Relaxed crystal structures

Cs2SeBr6 (Fm-3m), relaxed in rev-vdW-DF2:
{"group": "Fm-3m", "cell": {"a": 10.705}, "sites": [["Cs", "8c", 0.25, 0.25, 0.25], ["Se", "4a", 0, 0, 0], ["Br", "24e", 0.244, 0, 0]]}

Rb2SeBr6 (Fm-3m), relaxed in rev-vdW-DF2:
{"group": "Fm-3m", "cell": {"a": 10.5}, "sites": [["Rb", "8c", 0.25, 0.25, 0.25], ["Se", "4a", 0, 0, 0], ["Br", "24e", 0.2476, 0, 0]]}

Ba2SeBr3 (P-1), relaxed in rev-vdW-DF2:
{"group": "P-1", "cell": {"a": 8.417, "b": 5.005, "c": 9.951, "alpha": 98.81, "beta": 90.12, "gamma": 87.53}, "sites": [["Ba", "2i", 0.248, 0.2845, 0.1219], ["Ba", "2i", 0.2446, 0.8833, 0.6248], ["Se", "2i", 0.1078, 0.3465, 0.4514], ["Br", "2i", 0.3598, 0.718, 0.913], ["Br", "2i", 0.012, 0.2093, 0.8516], ["Br", "2i", 0.4068, 0.85, 0.3218]]}

Y2SeBr3 (Imm2), relaxed in rev-vdW-DF2:
{"group": "Imm2", "cell": {"a": 7.78, "b": 8.093, "c": 11.384}, "sites": [["Y", "4c", 0.243, 0, 0.113], ["Y", "4d", 0, 0.2271, 0.8758], ["Se", "4c", 0.2644, 0, 0.8724], ["Br", "4d", 0, 0.2668, 0.1274], ["Br", "4c", 0.2492, 0, 0.37], ["Br", "4d", 0, 0.2404, 0.6223]]}

HfSeBr2 (C2/m), relaxed in rev-vdW-DF2:
{"group": "C2/m", "cell": {"a": 19.695, "b": 3.768, "c": 6.235, "beta": 89.83}, "sites": [["Hf", "4i", 0.3361, 0, -0.0323], ["Se", "4i", 0.2265, 0, 0.249], ["Br", "4i", 0.886, 0, 0.2381], ["Br", "4i", 0.4402, 0, 0.7409]]}

ThSeBr2 (C2/m), relaxed in rev-vdW-DF2:
{"group": "C2/m", "cell": {"a": 12.646, "b": 4.141, "c": 8.974, "beta": 91.26}, "sites": [["Th", "4i", 0.2475, 0, 0.2731], ["Se", "4i", 0.1411, 0, 0.5615], ["Br", "4i", 0.5799, 0, 0.2401], ["Br", "4i", 0.1475, 0, 0.9347]]}
